Relaxed structures from a DFT study of these cases:
- the reaction RuCp2 → C10H9Ru* + H* (by C-H scission; RuCp2 = bis(cyclopentadienyl)ruthenium) on TiN(111), with a full layer of O in the places of the next N, and H on one O in three
- the reaction O-H* + RuCp2 → O-Ru(C5H5)* + CpH (RuCp2 = bis(cyclopentadienyl)ruthenium) on TiN(111), with a full layer of O in the places of the next N, and H on one O in three
- bis(cyclopentadienyl)ruthenium adsorbed on TiN(111), with a full layer of O in the places of the next N, and H on one O in three

They can include metastable forms and reference structures, such as a clean host or a free molecule. Learned potentials proposed many of the starting structures, and made any amorphous part.

A slab (C10H14N36O24RuTi48), relaxed in r2SCAN+rVV10 with the first 48 atoms held:
133
Lattice="10.3475 0 0 -5.1737 8.9612 0 0 0 30" pbc="T T F"
O 1.725 0 6
O 6.898 0 6
O -0.862 1.494 6
O 4.312 1.494 6
O 1.725 2.987 6
O 6.898 2.987 6
O -0.862 4.481 6
O 4.312 4.481 6
O -3.449 5.974 6
O 1.725 5.974 6
O -0.862 7.468 6
O 4.312 7.468 6
Ti 3.449 0 6.95
Ti 8.623 0 6.95
Ti 0.862 1.494 6.95
Ti 6.036 1.494 6.95
Ti -1.725 2.987 6.95
Ti 3.449 2.987 6.95
Ti 0.862 4.481 6.95
Ti 6.036 4.481 6.95
Ti -1.725 5.974 6.95
Ti 3.449 5.974 6.95
Ti -4.312 7.468 6.95
Ti 0.862 7.468 6.95
N 0 0 8.17
N 5.174 0 8.17
N 2.587 1.494 8.17
N 7.761 1.494 8.17
N 0 2.987 8.17
N 5.174 2.987 8.17
N -2.587 4.481 8.17
N 2.587 4.481 8.17
N 0 5.974 8.17
N 5.174 5.974 8.17
N -2.587 7.468 8.17
N 2.587 7.468 8.17
Ti 1.725 0 9.389
Ti 6.898 0 9.389
Ti -0.862 1.494 9.389
Ti 4.312 1.494 9.389
Ti 1.725 2.987 9.389
Ti 6.898 2.987 9.389
Ti -0.862 4.481 9.389
Ti 4.312 4.481 9.389
Ti -3.449 5.974 9.389
Ti 1.725 5.974 9.389
Ti -0.862 7.468 9.389
Ti 4.312 7.468 9.389
N 0.86 1.497 10.612
N 6.034 1.497 10.612
N -1.721 2.987 10.612
N 3.453 2.986 10.612
N 0.86 4.477 10.611
N 6.034 4.476 10.613
N -1.727 5.978 10.612
N 3.447 5.978 10.612
N -4.307 7.468 10.614
N 0.866 7.467 10.612
N -1.727 8.957 10.612
N 3.447 8.957 10.612
Ti 0.001 0 11.835
Ti 2.584 1.491 11.834
Ti 7.758 1.493 11.832
Ti 5.172 2.986 11.848
Ti -2.586 4.48 11.834
Ti 2.586 4.48 11.832
Ti -0.002 5.973 11.834
Ti 5.172 5.973 11.834
Ti 2.588 7.469 11.847
Ti 0 8.96 11.833
Ti 0 2.988 11.85
Ti -2.585 7.467 11.851
N -0.856 1.502 13.065
N 4.318 1.501 13.066
N 1.711 2.984 13.065
N 6.886 2.986 13.067
N -0.857 4.47 13.066
N 4.318 4.47 13.065
N -3.444 5.983 13.068
N 1.729 5.982 13.067
N -0.876 7.466 13.069
N 4.298 7.465 13.066
N 1.729 8.949 13.065
N -3.445 8.952 13.07
Ti 8.659 0.065 14.241
Ti 3.372 2.987 14.239
Ti 8.555 2.986 14.247
Ti 0.894 4.536 14.248
Ti 0.781 7.466 14.249
Ti 5.954 7.468 14.248
Ti 3.487 0.069 14.25
Ti 0.897 1.43 14.261
Ti 6.078 1.421 14.25
Ti 6.075 4.548 14.25
Ti -1.684 5.902 14.251
Ti 3.489 5.901 14.251
O 2.589 1.495 15.27
O 7.759 1.491 15.257
O 2.586 4.479 15.257
O 7.757 4.478 15.269
O 0.001 5.973 15.269
O 5.172 5.972 15.266
O -0.001 8.96 15.266
O 5.167 8.959 15.27
O -0.002 2.987 15.395
O 5.172 2.985 15.384
O -2.588 7.466 15.383
O 2.587 7.466 15.384
H 5.161 2.983 16.348
H -2.59 7.461 16.346
H 2.593 7.471 16.348
H -0.006 2.992 16.377
H 9.361 0.901 17.244
H 2.294 2.788 17.239
H 8.01 3.246 17.284
H 0.953 5.138 17.289
C 9.086 1.462 18.125
C 8.372 2.704 18.145
C 1.95 3.306 18.122
C 1.24 4.55 18.148
Ru -0.005 2.993 19.064
C 9.362 1.091 19.475
C 2.132 2.875 19.47
C 8.211 3.095 19.509
C 0.985 4.882 19.512
H 9.885 0.203 19.794
H 2.635 1.973 19.785
H 7.712 3.986 19.857
H 0.469 5.762 19.865
C 8.82 2.098 20.331
C 1.539 3.85 20.33
H 8.865 2.106 21.409
H 1.511 3.811 21.408

A slab (C10H14N36O24RuTi48), relaxed in r2SCAN+rVV10 with the first 48 atoms held:
133
Lattice="10.3475 0 0 -5.1737 8.9612 0 0 0 30" pbc="T T F"
O 1.725 0 6
O 6.898 0 6
O -0.862 1.494 6
O 4.312 1.494 6
O 1.725 2.987 6
O 6.898 2.987 6
O -0.862 4.481 6
O 4.312 4.481 6
O -3.449 5.974 6
O 1.725 5.974 6
O -0.862 7.468 6
O 4.312 7.468 6
Ti 3.449 0 6.95
Ti 8.623 0 6.95
Ti 0.862 1.494 6.95
Ti 6.036 1.494 6.95
Ti -1.725 2.987 6.95
Ti 3.449 2.987 6.95
Ti 0.862 4.481 6.95
Ti 6.036 4.481 6.95
Ti -1.725 5.974 6.95
Ti 3.449 5.974 6.95
Ti -4.312 7.468 6.95
Ti 0.862 7.468 6.95
N 0 0 8.17
N 5.174 0 8.17
N 2.587 1.494 8.17
N 7.761 1.494 8.17
N 0 2.987 8.17
N 5.174 2.987 8.17
N -2.587 4.481 8.17
N 2.587 4.481 8.17
N 0 5.974 8.17
N 5.174 5.974 8.17
N -2.587 7.468 8.17
N 2.587 7.468 8.17
Ti 1.725 0 9.389
Ti 6.898 0 9.389
Ti -0.862 1.494 9.389
Ti 4.312 1.494 9.389
Ti 1.725 2.987 9.389
Ti 6.898 2.987 9.389
Ti -0.862 4.481 9.389
Ti 4.312 4.481 9.389
Ti -3.449 5.974 9.389
Ti 1.725 5.974 9.389
Ti -0.862 7.468 9.389
Ti 4.312 7.468 9.389
N 0.86 1.497 10.613
N 6.034 1.497 10.612
N -1.72 2.987 10.612
N 3.454 2.987 10.612
N 0.86 4.476 10.613
N 6.034 4.476 10.612
N -1.727 5.977 10.613
N 3.447 5.977 10.612
N -4.307 7.467 10.612
N 0.866 7.467 10.612
N -1.727 8.958 10.612
N 3.446 8.957 10.613
Ti 2.585 1.494 11.835
Ti 7.759 1.494 11.835
Ti 2.586 4.477 11.835
Ti 7.76 4.477 11.835
Ti -0.001 5.973 11.834
Ti 5.173 5.974 11.833
Ti -2.586 7.47 11.848
Ti 2.587 7.466 11.848
Ti 0.001 8.959 11.832
Ti 5.174 8.959 11.834
Ti -0.001 2.988 11.851
Ti 5.174 2.987 11.851
N -0.857 1.503 13.069
N 4.315 1.504 13.065
N 1.714 2.986 13.07
N 6.886 2.986 13.066
N -0.857 4.468 13.069
N 4.316 4.467 13.065
N -3.445 5.982 13.067
N 1.728 5.984 13.066
N -0.875 7.465 13.065
N 4.298 7.469 13.065
N -3.445 8.948 13.066
N 1.73 8.95 13.067
Ti 3.487 0.064 14.241
Ti 0.903 1.423 14.249
Ti 6.069 1.435 14.247
Ti 0.903 4.548 14.25
Ti 6.068 4.537 14.249
Ti -1.686 5.902 14.249
Ti 3.488 5.907 14.239
Ti 8.661 0.068 14.251
Ti 3.377 2.986 14.26
Ti 8.54 2.986 14.252
Ti 0.779 7.468 14.251
Ti 5.953 7.465 14.251
O 2.588 1.487 15.27
O 7.759 1.489 15.27
O 2.587 4.483 15.27
O 7.758 4.481 15.27
O -0.001 5.972 15.267
O 5.172 5.973 15.258
O -0.002 8.958 15.258
O 5.173 8.958 15.267
O 0 2.985 15.383
O 5.173 2.985 15.396
O -2.588 7.466 15.384
O 2.585 7.465 15.384
H 0.001 2.984 16.346
H -2.583 7.474 16.348
H 2.589 7.456 16.348
H 5.176 2.984 16.377
H 3.853 1.086 17.24
H 3.83 4.86 17.226
H 6.559 1.102 17.298
H 6.535 4.895 17.307
C 4.471 1.131 18.125
C 4.441 4.829 18.116
C 5.902 1.142 18.155
C 5.872 4.847 18.159
Ru 5.15 2.988 19.07
C 4.002 1.182 19.472
C 6.313 1.201 19.521
C 3.961 4.771 19.459
C 6.272 4.799 19.529
H 2.969 1.185 19.784
H 2.926 4.748 19.762
H 7.332 1.219 19.876
H 7.287 4.8 19.894
C 5.14 1.222 20.336
C 5.092 4.756 20.333
H 5.117 1.266 21.413
H 5.06 4.715 21.411

A slab (C10H14N36O24RuTi48), relaxed in r2SCAN+rVV10 with the first 48 atoms held:
133
Lattice="10.3475 0 0 -5.1737 8.9612 0 0 0 30" pbc="T T F"
O 1.725 0 6
O 6.898 0 6
O -0.862 1.494 6
O 4.312 1.494 6
O 1.725 2.987 6
O 6.898 2.987 6
O -0.862 4.481 6
O 4.312 4.481 6
O -3.449 5.974 6
O 1.725 5.974 6
O -0.862 7.468 6
O 4.312 7.468 6
Ti 3.449 0 6.95
Ti 8.623 0 6.95
Ti 0.862 1.494 6.95
Ti 6.036 1.494 6.95
Ti -1.725 2.987 6.95
Ti 3.449 2.987 6.95
Ti 0.862 4.481 6.95
Ti 6.036 4.481 6.95
Ti -1.725 5.974 6.95
Ti 3.449 5.974 6.95
Ti -4.312 7.468 6.95
Ti 0.862 7.468 6.95
N 0 0 8.17
N 5.174 0 8.17
N 2.587 1.494 8.17
N 7.761 1.494 8.17
N 0 2.987 8.17
N 5.174 2.987 8.17
N -2.587 4.481 8.17
N 2.587 4.481 8.17
N 0 5.974 8.17
N 5.174 5.974 8.17
N -2.587 7.468 8.17
N 2.587 7.468 8.17
Ti 1.725 0 9.389
Ti 6.898 0 9.389
Ti -0.862 1.494 9.389
Ti 4.312 1.494 9.389
Ti 1.725 2.987 9.389
Ti 6.898 2.987 9.389
Ti -0.862 4.481 9.389
Ti 4.312 4.481 9.389
Ti -3.449 5.974 9.389
Ti 1.725 5.974 9.389
Ti -0.862 7.468 9.389
Ti 4.312 7.468 9.389
N 0.86 1.497 10.613
N 6.034 1.496 10.612
N -1.72 2.987 10.612
N 3.453 2.987 10.612
N 0.86 4.477 10.612
N 6.034 4.477 10.612
N -1.727 5.978 10.613
N 3.447 5.978 10.612
N -4.307 7.467 10.612
N 0.867 7.467 10.612
N -1.727 8.956 10.613
N 3.447 8.957 10.612
Ti 2.586 1.492 11.834
Ti 7.76 1.493 11.833
Ti 0.001 2.989 11.848
Ti 5.174 2.986 11.848
Ti -2.586 4.478 11.834
Ti 2.587 4.479 11.832
Ti -0.001 5.975 11.835
Ti 5.173 5.974 11.834
Ti 0 8.958 11.835
Ti 5.174 8.959 11.834
Ti -2.588 7.468 11.851
Ti 2.587 7.468 11.85
N -0.858 1.501 13.067
N 4.315 1.503 13.066
N 1.712 2.984 13.065
N 6.885 2.987 13.065
N -0.857 4.468 13.066
N 4.317 4.469 13.067
N -3.443 5.984 13.068
N 1.728 5.984 13.065
N -0.872 7.466 13.07
N 4.3 7.467 13.065
N -3.443 8.948 13.068
N 1.729 8.948 13.066
Ti 3.49 0.067 14.249
Ti 8.655 0.056 14.249
Ti 0.901 1.422 14.249
Ti 6.075 1.427 14.24
Ti 8.54 2.984 14.25
Ti 0.901 4.545 14.242
Ti 6.075 4.548 14.25
Ti -1.683 5.903 14.249
Ti 3.481 5.914 14.246
Ti 3.366 2.987 14.251
Ti 0.79 7.465 14.261
Ti 5.953 7.467 14.251
O 5.173 0.002 15.27
O 10.345 0 15.27
O 2.587 1.491 15.266
O 7.759 1.492 15.257
O 2.586 4.478 15.258
O 7.76 4.478 15.267
O 0.001 5.967 15.271
O 5.174 5.97 15.267
O -0.002 2.985 15.384
O 5.172 2.985 15.384
O -2.587 7.466 15.383
O 2.588 7.466 15.395
H -0.001 2.99 16.348
H 5.176 2.977 16.348
H -2.587 7.466 16.345
H 2.599 7.464 16.377
H 6.395 0.328 17.225
H 9.097 0.468 17.3
H 1.339 5.508 17.299
H 4.041 5.636 17.257
C 7.009 0.321 18.113
C 3.415 5.654 18.137
C 8.439 0.396 18.153
C 1.985 5.584 18.161
Ru 2.621 7.474 19.072
C 6.536 0.247 19.458
C 8.843 0.369 19.522
C 1.566 5.623 19.525
C 3.874 5.739 19.486
H 5.503 0.183 19.763
H 4.904 5.804 19.801
H 9.859 0.413 19.884
H 0.546 5.585 19.877
C 7.667 0.28 20.329
C 2.733 5.717 20.345
H 7.639 0.242 21.407
H 2.749 5.764 21.423

A slab (C10H14N36O24RuTi48), relaxed in r2SCAN+rVV10 with the first 48 atoms held:
133
Lattice="10.3475 0 0 -5.1737 8.9612 0 0 0 30" pbc="T T F"
O 1.725 0 6
O 6.898 0 6
O -0.862 1.494 6
O 4.312 1.494 6
O 1.725 2.987 6
O 6.898 2.987 6
O -0.862 4.481 6
O 4.312 4.481 6
O -3.449 5.974 6
O 1.725 5.974 6
O -0.862 7.468 6
O 4.312 7.468 6
Ti 3.449 0 6.95
Ti 8.623 0 6.95
Ti 0.862 1.494 6.95
Ti 6.036 1.494 6.95
Ti -1.725 2.987 6.95
Ti 3.449 2.987 6.95
Ti 0.862 4.481 6.95
Ti 6.036 4.481 6.95
Ti -1.725 5.974 6.95
Ti 3.449 5.974 6.95
Ti -4.312 7.468 6.95
Ti 0.862 7.468 6.95
N 0 0 8.17
N 5.174 0 8.17
N 2.587 1.494 8.17
N 7.761 1.494 8.17
N 0 2.987 8.17
N 5.174 2.987 8.17
N -2.587 4.481 8.17
N 2.587 4.481 8.17
N 0 5.974 8.17
N 5.174 5.974 8.17
N -2.587 7.468 8.17
N 2.587 7.468 8.17
Ti 1.725 0 9.389
Ti 6.898 0 9.389
Ti -0.862 1.494 9.389
Ti 4.312 1.494 9.389
Ti 1.725 2.987 9.389
Ti 6.898 2.987 9.389
Ti -0.862 4.481 9.389
Ti 4.312 4.481 9.389
Ti -3.449 5.974 9.389
Ti 1.725 5.974 9.389
Ti -0.862 7.468 9.389
Ti 4.312 7.468 9.389
N 0.859 1.496 10.612
N 6.034 1.497 10.612
N -1.721 2.988 10.613
N 3.454 2.987 10.612
N 0.86 4.476 10.612
N 6.034 4.477 10.612
N -1.727 5.977 10.613
N 3.448 5.977 10.613
N -4.308 7.467 10.612
N 0.866 7.466 10.612
N -1.727 8.957 10.611
N 3.447 8.957 10.612
Ti 2.586 1.493 11.831
Ti 7.76 1.492 11.833
Ti 0 2.986 11.848
Ti 5.175 2.989 11.849
Ti 2.586 4.479 11.834
Ti 7.759 4.48 11.838
Ti -0.001 5.972 11.833
Ti 5.174 5.973 11.838
Ti -2.587 7.467 11.85
Ti 2.586 7.467 11.848
Ti 0 8.96 11.831
Ti 5.172 8.959 11.833
N -0.859 1.502 13.066
N 4.317 1.502 13.063
N 1.711 2.987 13.064
N 6.885 2.987 13.068
N -0.858 4.469 13.069
N 4.318 4.469 13.068
N -3.444 5.983 13.07
N 1.731 5.981 13.066
N -0.876 7.466 13.064
N 4.3 7.466 13.07
N -3.443 8.948 13.065
N 1.732 8.949 13.064
Ti 0.9 1.425 14.24
Ti 6.075 1.423 14.243
Ti 3.369 2.986 14.243
Ti 0.784 7.466 14.239
Ti 3.486 0.064 14.25
Ti 8.662 0.066 14.252
Ti 8.541 2.985 14.252
Ti 0.901 4.547 14.252
Ti 6.076 4.549 14.256
Ti -1.694 5.908 14.253
Ti 3.488 5.903 14.253
Ti 5.964 7.461 14.253
O 2.585 1.491 15.259
O 7.756 1.488 15.269
O 2.584 4.474 15.269
O 7.761 4.477 15.271
O 0.001 5.97 15.261
O 5.171 5.973 15.271
O -0.001 8.957 15.259
O 5.17 8.96 15.261
O 0.001 2.98 15.385
O 5.171 2.982 15.384
O -2.579 7.479 15.397
O 2.581 7.466 15.385
H 0.007 2.957 16.349
H 5.167 2.979 16.346
H 2.556 7.461 16.349
H -2.529 7.564 16.367
H -0.699 6.698 17.23
H -4.213 8.648 17.244
H 5.641 0.123 17.606
H 2.393 1.926 17.596
C 1.325 0.056 18.19
C -0.574 7.193 18.181
C 2.049 1.275 18.385
C 0.086 8.445 18.389
Ru -1.944 8.58 19.196
C -0.93 6.664 19.459
C -4.105 8.446 19.474
H -1.434 5.727 19.639
H 5.708 7.528 19.663
C 2.234 1.456 19.789
C 0.142 8.685 19.795
H 5.754 0.585 20.276
H 2.743 2.283 20.261
C 1.628 0.351 20.463
C -0.486 7.584 20.458
H 1.6 0.196 21.531
H -0.605 7.47 21.524

A slab (C10H14N36O24RuTi48), relaxed in r2SCAN+rVV10 with the first 48 atoms held:
133
Lattice="10.3475 0 0 -5.1737 8.9612 0 0 0 30" pbc="T T F"
O 1.725 0 6
O 6.898 0 6
O -0.862 1.494 6
O 4.312 1.494 6
O 1.725 2.987 6
O 6.898 2.987 6
O -0.862 4.481 6
O 4.312 4.481 6
O -3.449 5.974 6
O 1.725 5.974 6
O -0.862 7.468 6
O 4.312 7.468 6
Ti 3.449 0 6.95
Ti 8.623 0 6.95
Ti 0.862 1.494 6.95
Ti 6.036 1.494 6.95
Ti -1.725 2.987 6.95
Ti 3.449 2.987 6.95
Ti 0.862 4.481 6.95
Ti 6.036 4.481 6.95
Ti -1.725 5.974 6.95
Ti 3.449 5.974 6.95
Ti -4.312 7.468 6.95
Ti 0.862 7.468 6.95
N 0 0 8.17
N 5.174 0 8.17
N 2.587 1.494 8.17
N 7.761 1.494 8.17
N 0 2.987 8.17
N 5.174 2.987 8.17
N -2.587 4.481 8.17
N 2.587 4.481 8.17
N 0 5.974 8.17
N 5.174 5.974 8.17
N -2.587 7.468 8.17
N 2.587 7.468 8.17
Ti 1.725 0 9.389
Ti 6.898 0 9.389
Ti -0.862 1.494 9.389
Ti 4.312 1.494 9.389
Ti 1.725 2.987 9.389
Ti 6.898 2.987 9.389
Ti -0.862 4.481 9.389
Ti 4.312 4.481 9.389
Ti -3.449 5.974 9.389
Ti 1.725 5.974 9.389
Ti -0.862 7.468 9.389
Ti 4.312 7.468 9.389
N 0.86 1.496 10.613
N 6.034 1.496 10.612
N -1.721 2.987 10.612
N 3.453 2.987 10.612
N 0.86 4.477 10.612
N 6.033 4.477 10.612
N -1.727 5.978 10.613
N 3.447 5.978 10.612
N -4.307 7.467 10.612
N 0.866 7.467 10.612
N -1.727 8.957 10.613
N 3.447 8.957 10.612
Ti 2.585 1.493 11.834
Ti 7.76 1.493 11.832
Ti 0.001 2.989 11.848
Ti 5.174 2.986 11.848
Ti 2.587 4.478 11.832
Ti 7.761 4.479 11.834
Ti -0.001 5.975 11.834
Ti 5.172 5.975 11.834
Ti 0 8.958 11.835
Ti 5.173 8.958 11.834
Ti -2.588 7.468 11.851
Ti 2.587 7.468 11.85
N -0.858 1.501 13.067
N 4.315 1.503 13.066
N 1.711 2.984 13.065
N 6.885 2.988 13.065
N -0.858 4.468 13.066
N 4.316 4.47 13.067
N -3.444 5.984 13.068
N 1.728 5.984 13.065
N -0.873 7.467 13.071
N 4.299 7.467 13.066
N -3.443 8.949 13.068
N 1.729 8.948 13.065
Ti 8.655 0.056 14.249
Ti 0.901 1.422 14.249
Ti 6.075 1.427 14.239
Ti 3.366 2.987 14.25
Ti 0.9 4.544 14.24
Ti -1.683 5.903 14.249
Ti 3.482 5.914 14.247
Ti 3.49 0.068 14.25
Ti 8.54 2.984 14.25
Ti 6.075 4.549 14.251
Ti 0.79 7.466 14.261
Ti 5.953 7.466 14.25
O 5.174 0.002 15.27
O 10.345 0 15.27
O 2.586 1.492 15.266
O 7.759 1.492 15.258
O 2.585 4.478 15.257
O 7.759 4.478 15.267
O 0.001 5.968 15.27
O 5.172 5.97 15.269
O -0.001 2.985 15.384
O 5.172 2.985 15.384
O -2.588 7.466 15.383
O 2.587 7.466 15.396
H 0.002 2.993 16.347
H 5.174 2.976 16.347
H -2.592 7.464 16.345
H 2.593 7.467 16.378
H 6.403 0.387 17.247
H 1.27 5.567 17.243
H 9.109 0.427 17.291
H 3.976 5.59 17.284
C 7.027 0.354 18.128
C 1.893 5.611 18.124
C 3.325 5.625 18.145
C 8.458 0.372 18.152
Ru 2.575 7.47 19.066
C 6.566 0.29 19.478
C 8.877 0.317 19.515
C 1.432 5.66 19.474
C 3.744 5.684 19.508
H 5.535 0.265 19.796
H 0.401 5.662 19.792
H 9.898 0.316 19.865
H 4.765 5.707 19.858
C 7.709 0.27 20.336
C 2.575 5.703 20.33
H 7.692 0.223 21.414
H 2.558 5.745 21.409

A slab (C10H14N36O24RuTi48), relaxed in r2SCAN+rVV10 with the first 48 atoms held:
133
Lattice="10.3475 0 0 -5.1737 8.9612 0 0 0 30" pbc="T T F"
O 1.725 0 6
O 6.898 0 6
O -0.862 1.494 6
O 4.312 1.494 6
O 1.725 2.987 6
O 6.898 2.987 6
O -0.862 4.481 6
O 4.312 4.481 6
O -3.449 5.974 6
O 1.725 5.974 6
O -0.862 7.468 6
O 4.312 7.468 6
Ti 3.449 0 6.95
Ti 8.623 0 6.95
Ti 0.862 1.494 6.95
Ti 6.036 1.494 6.95
Ti -1.725 2.987 6.95
Ti 3.449 2.987 6.95
Ti 0.862 4.481 6.95
Ti 6.036 4.481 6.95
Ti -1.725 5.974 6.95
Ti 3.449 5.974 6.95
Ti -4.312 7.468 6.95
Ti 0.862 7.468 6.95
N 0 0 8.17
N 5.174 0 8.17
N 2.587 1.494 8.17
N 7.761 1.494 8.17
N 0 2.987 8.17
N 5.174 2.987 8.17
N -2.587 4.481 8.17
N 2.587 4.481 8.17
N 0 5.974 8.17
N 5.174 5.974 8.17
N -2.587 7.468 8.17
N 2.587 7.468 8.17
Ti 1.725 0 9.389
Ti 6.898 0 9.389
Ti -0.862 1.494 9.389
Ti 4.312 1.494 9.389
Ti 1.725 2.987 9.389
Ti 6.898 2.987 9.389
Ti -0.862 4.481 9.389
Ti 4.312 4.481 9.389
Ti -3.449 5.974 9.389
Ti 1.725 5.974 9.389
Ti -0.862 7.468 9.389
Ti 4.312 7.468 9.389
N 0.86 1.496 10.613
N 6.034 1.497 10.612
N -1.72 2.986 10.612
N 3.454 2.987 10.613
N 0.86 4.476 10.611
N 6.034 4.476 10.613
N -1.727 5.978 10.612
N 3.447 5.977 10.612
N -4.307 7.467 10.612
N 0.866 7.467 10.612
N -1.727 8.957 10.612
N 3.447 8.957 10.612
Ti 2.586 1.494 11.832
Ti 7.76 1.493 11.833
Ti 2.587 4.479 11.833
Ti 7.761 4.477 11.833
Ti -0.001 5.973 11.832
Ti 5.171 5.973 11.832
Ti 0 8.96 11.832
Ti 5.172 8.96 11.832
Ti 0.001 2.988 11.852
Ti 5.174 2.987 11.852
Ti -2.586 7.468 11.852
Ti 2.588 7.468 11.851
N -0.857 1.503 13.067
N 4.317 1.502 13.068
N 1.712 2.985 13.067
N 6.885 2.987 13.067
N -0.856 4.469 13.068
N 4.317 4.469 13.067
N -3.444 5.981 13.065
N 1.73 5.983 13.067
N -0.875 7.467 13.066
N 4.297 7.466 13.067
N 1.731 8.949 13.067
N -3.443 8.951 13.066
Ti 8.664 0.068 14.249
Ti 0.903 1.419 14.248
Ti 6.079 1.423 14.246
Ti 3.366 2.986 14.247
Ti 8.541 2.985 14.247
Ti 0.904 4.548 14.247
Ti 3.491 5.902 14.248
Ti 0.777 7.466 14.248
Ti 5.956 7.466 14.247
Ti 3.489 0.068 14.254
Ti 6.077 4.552 14.25
Ti -1.685 5.904 14.252
O 5.176 0 15.267
O 2.586 1.492 15.271
O 7.76 1.491 15.272
O 2.586 4.479 15.272
O 7.759 4.478 15.271
O 0.003 5.97 15.268
O 5.173 5.973 15.271
O -2.592 7.465 15.344
O 5.173 8.958 15.271
O -0.001 2.984 15.381
O 5.173 2.986 15.381
O 2.586 7.466 15.381
H -0.007 2.98 16.343
H 5.167 2.989 16.343
H -2.623 7.461 16.314
H 2.589 7.465 16.343
H -0.257 6.174 18.111
H -0.306 8.869 18.107
C -1.136 6.792 18.205
C -1.163 8.221 18.203
H 2.294 0.699 18.269
H -2.8 5.29 18.278
C -2.484 6.322 18.293
C -3.349 7.466 18.346
C -2.527 8.641 18.29
H 5.921 7.446 18.381
Ru -2.024 7.492 20.064
H -0.014 6.209 21.754
C -0.906 6.814 21.805
C -0.954 8.242 21.804
H -0.104 8.904 21.752
H 2.484 0.691 21.918
H -2.545 5.291 21.918
C -2.247 6.328 21.893
C -3.122 7.455 21.947
C -2.324 8.638 21.892
H -4.198 7.418 22.02

A slab (C10H14N36O24RuTi48, net moment 0.8 μB), relaxed in r2SCAN+rVV10 with the first 48 atoms held:
133
Lattice="10.3475 0 0 -5.1737 8.9612 0 0 0 30" pbc="T T F"
O 1.725 0 6
O 6.898 0 6
O -0.862 1.494 6
O 4.312 1.494 6
O 1.725 2.987 6
O 6.898 2.987 6
O -0.862 4.481 6
O 4.312 4.481 6
O -3.449 5.974 6
O 1.725 5.974 6
O -0.862 7.468 6
O 4.312 7.468 6
Ti 3.449 0 6.95
Ti 8.623 0 6.95
Ti 0.862 1.494 6.95
Ti 6.036 1.494 6.95
Ti -1.725 2.987 6.95
Ti 3.449 2.987 6.95
Ti 0.862 4.481 6.95
Ti 6.036 4.481 6.95
Ti -1.725 5.974 6.95
Ti 3.449 5.974 6.95
Ti -4.312 7.468 6.95
Ti 0.862 7.468 6.95
N 0 0 8.17
N 5.174 0 8.17
N 2.587 1.494 8.17
N 7.761 1.494 8.17
N 0 2.987 8.17
N 5.174 2.987 8.17
N -2.587 4.481 8.17
N 2.587 4.481 8.17
N 0 5.974 8.17
N 5.174 5.974 8.17
N -2.587 7.468 8.17
N 2.587 7.468 8.17
Ti 1.725 0 9.389
Ti 6.898 0 9.389
Ti -0.862 1.494 9.389
Ti 4.312 1.494 9.389
Ti 1.725 2.987 9.389
Ti 6.898 2.987 9.389
Ti -0.862 4.481 9.389
Ti 4.312 4.481 9.389
Ti -3.449 5.974 9.389
Ti 1.725 5.974 9.389
Ti -0.862 7.468 9.389
Ti 4.312 7.468 9.389
N 3.45 0.002 10.611
N 0.858 1.498 10.613
N 6.035 1.495 10.611
N 3.451 2.987 10.61
N 8.621 2.987 10.612
N 0.858 4.476 10.612
N 6.035 4.479 10.61
N -1.726 5.98 10.612
N 3.45 5.972 10.612
N -4.306 7.469 10.612
N 0.868 7.466 10.612
N 3.448 8.955 10.612
Ti 2.576 1.494 11.827
Ti 7.765 1.486 11.829
Ti -0.014 2.988 11.843
Ti 5.174 2.987 11.845
Ti -2.582 4.486 11.828
Ti 2.578 4.478 11.828
Ti 0 5.974 11.841
Ti 5.177 5.982 11.827
Ti -2.58 7.48 11.841
Ti 2.594 7.456 11.841
Ti -5.173 8.96 11.842
Ti 0.005 8.951 11.826
N 6.896 0.003 13.07
N -0.853 1.505 13.066
N 4.313 1.5 13.057
N 1.73 2.986 13.073
N 6.89 2.986 13.058
N -0.853 4.466 13.066
N 4.314 4.471 13.058
N 1.729 5.988 13.064
N 6.896 5.969 13.07
N -0.878 7.464 13.063
N 4.295 7.47 13.064
N -3.444 8.945 13.064
Ti 3.486 0.062 14.234
Ti 8.659 0.069 14.246
Ti 0.906 1.424 14.244
Ti 8.544 2.986 14.244
Ti 0.904 4.547 14.244
Ti -1.688 5.902 14.244
Ti 3.486 5.91 14.235
Ti 0.78 7.472 14.244
Ti 5.955 7.462 14.244
Ti 6.038 1.489 14.308
Ti 3.44 2.988 14.319
Ti 6.037 4.482 14.307
O 5.176 0.002 15.258
O 2.59 1.494 15.268
O 7.754 1.487 15.267
O 5.17 2.985 15.252
O 2.587 4.476 15.267
O 7.755 4.483 15.266
O 0 5.973 15.261
O 5.179 5.971 15.257
O 5.173 8.958 15.263
O 0 2.986 15.38
O -2.587 7.466 15.381
O 2.585 7.465 15.381
H 0.004 2.987 16.342
H -2.58 7.467 16.344
H 2.573 7.459 16.345
H 3.911 1.13 17.283
H 3.92 4.816 17.339
H 6.592 1.233 17.384
H 6.6 4.9 17.374
H 4.368 6.4 17.952
C 4.473 5.309 18.149
C 4.505 1.157 18.185
C 5.927 1.238 18.235
C 5.928 4.89 18.22
Ru 5.11 3.095 19.113
C 4.004 1.228 19.519
C 4.015 4.909 19.537
C 6.31 1.318 19.61
C 6.322 4.817 19.579
H 2.966 1.188 19.811
H 7.334 4.725 19.944
H 2.991 4.975 19.875
H 7.322 1.376 19.983
C 5.124 1.312 20.404
C 5.143 4.829 20.393
H 5.079 1.358 21.481
H 5.124 4.756 21.471
